Relaxed point defects in Nb2N (P-31m)

Each is one defect in a periodic cell, named by the atoms that it adds and removes. Nearby atoms may have rearranged, and its site needn't be the most stable one. Unless it was free, the lattice is the bulk crystal's, which may come from another functional.

Ga in place of one Nb atom (GaN24Nb47), relaxed in r2SCAN:
72
Lattice="0 0 -9.9544 -5.303 -9.185 0 -5.303 9.185 0" pbc="T T T"
N -7.952 -4.59 -9.946
N -5.3 0.002 -9.929
N -7.951 4.594 -9.946
Ga -8.824 0.001 -8.874
Nb -6.159 -7.676 -8.73
Nb -6.163 -4.605 -8.724
Nb -3.52 -3.06 -8.715
Nb -8.813 -3.035 -8.711
Nb -6.202 -1.531 -8.681
Nb -3.534 0.002 -8.718
Nb -6.203 1.535 -8.682
Nb -8.813 3.04 -8.71
Nb -3.52 3.064 -8.715
Nb -6.163 4.609 -8.724
Nb -6.159 7.68 -8.73
N -5.29 -6.14 -7.468
N -5.277 -3.078 -7.46
N -2.634 -1.526 -7.474
N -2.634 1.53 -7.474
N -5.277 3.082 -7.46
N -5.29 6.144 -7.468
N -7.884 -1.613 -7.395
N -7.884 1.618 -7.395
Nb -7.02 0.002 -6.253
Nb -7.046 -6.138 -6.205
Nb -4.399 -4.613 -6.22
Nb -7.021 -3.093 -6.174
Nb -9.656 -1.508 -6.232
Nb -4.398 -1.538 -6.209
Nb -1.755 0.002 -6.219
Nb -9.656 1.512 -6.232
Nb -4.398 1.542 -6.209
Nb -7.021 3.097 -6.175
Nb -4.399 4.617 -6.22
Nb -7.047 6.142 -6.205
N -2.646 -4.576 -4.964
N -10.591 0.002 -4.988
N -5.304 0.002 -4.982
N -2.646 4.58 -4.964
Nb -0.888 -1.531 -3.756
Nb -0.889 1.534 -3.756
Nb -3.545 -6.116 -3.732
Nb -6.198 -4.599 -3.718
Nb -3.553 -3.056 -3.744
Nb -6.206 -1.531 -3.749
Nb -8.844 0.002 -3.733
Nb -3.549 0.002 -3.746
Nb -6.206 1.535 -3.748
Nb -3.553 3.06 -3.744
Nb -6.198 4.603 -3.719
Nb -3.544 6.12 -3.732
N -5.308 -6.138 -2.48
N -5.312 -3.056 -2.488
N -7.964 -1.524 -2.476
N -2.675 -1.536 -2.501
N -7.964 1.528 -2.476
N -2.675 1.54 -2.501
N -5.312 3.059 -2.488
N -5.308 6.142 -2.48
Nb -1.841 0.002 -1.264
Nb -4.437 -7.651 -1.219
Nb -4.424 -4.589 -1.23
Nb -7.082 -3.062 -1.234
Nb -1.781 -3.059 -1.244
Nb -4.446 -1.532 -1.225
Nb -7.106 0.002 -1.191
Nb -4.446 1.535 -1.226
Nb -7.081 3.066 -1.234
Nb -1.782 3.063 -1.244
Nb -4.423 4.593 -1.23
Nb -4.437 7.655 -1.219
N -0.139 0.002 -0.117

One Nb vacancy (N24Nb47), relaxed in r2SCAN:
71
Lattice="0 0 -9.9544 -5.303 -9.185 0 -5.303 9.185 0" pbc="T T T"
N -5.365 0.002 -9.924
Nb -6.167 -7.676 -8.73
Nb -6.167 -4.604 -8.728
Nb -3.525 -3.057 -8.716
Nb -8.826 -3.033 -8.718
Nb -6.241 -1.554 -8.687
Nb -3.56 0.002 -8.722
Nb -6.241 1.558 -8.688
Nb -8.826 3.037 -8.718
Nb -3.525 3.061 -8.716
Nb -6.166 4.608 -8.728
Nb -6.167 7.68 -8.73
N -5.291 -6.143 -7.473
N -5.293 -3.066 -7.467
N -2.646 -1.52 -7.471
N -2.646 1.524 -7.471
N -5.293 3.07 -7.467
N -5.291 6.146 -7.473
N -7.953 -1.572 -7.445
N -7.953 1.576 -7.444
Nb -7.078 0.002 -6.298
Nb -7.056 -6.136 -6.219
Nb -4.417 -4.599 -6.214
Nb -7.035 -3.088 -6.19
Nb -9.659 -1.535 -6.21
Nb -4.414 -1.53 -6.215
Nb -1.744 0.002 -6.224
Nb -9.659 1.539 -6.209
Nb -4.414 1.534 -6.215
Nb -7.035 3.092 -6.19
Nb -4.417 4.603 -6.214
Nb -7.056 6.14 -6.219
N -2.646 -4.578 -4.969
N -10.589 0.002 -4.98
N -5.322 0.002 -4.997
N -2.646 4.581 -4.969
Nb -6.195 -1.54 -3.771
Nb -6.195 1.544 -3.771
Nb -6.179 -7.654 -3.738
Nb -3.535 -6.121 -3.734
Nb -6.19 -4.608 -3.727
Nb -8.838 -3.06 -3.734
Nb -3.542 -3.049 -3.743
Nb -8.83 0.002 -3.736
Nb -3.54 0.002 -3.748
Nb -3.542 3.053 -3.743
Nb -6.19 4.612 -3.727
Nb -6.179 7.658 -3.738
N -5.292 -6.155 -2.462
N -5.307 -3.059 -2.498
N -7.957 -1.54 -2.49
N -2.663 -1.527 -2.494
N -7.957 1.544 -2.49
N -2.663 1.53 -2.494
N -5.307 3.063 -2.498
N -5.292 6.159 -2.462
Nb -7.026 0.002 -1.328
Nb -4.417 -4.591 -1.233
Nb -7.071 -3.062 -1.235
Nb -1.761 -3.042 -1.234
Nb -9.697 -1.504 -1.161
Nb -4.434 -1.543 -1.224
Nb -1.807 0.002 -1.241
Nb -9.697 1.507 -1.162
Nb -4.434 1.547 -1.224
Nb -1.761 3.046 -1.234
Nb -7.071 3.066 -1.235
Nb -4.417 4.594 -1.233
N -2.648 -4.583 -0.001
N -0.028 0.002 -0.01
N -2.648 4.587 -0.001
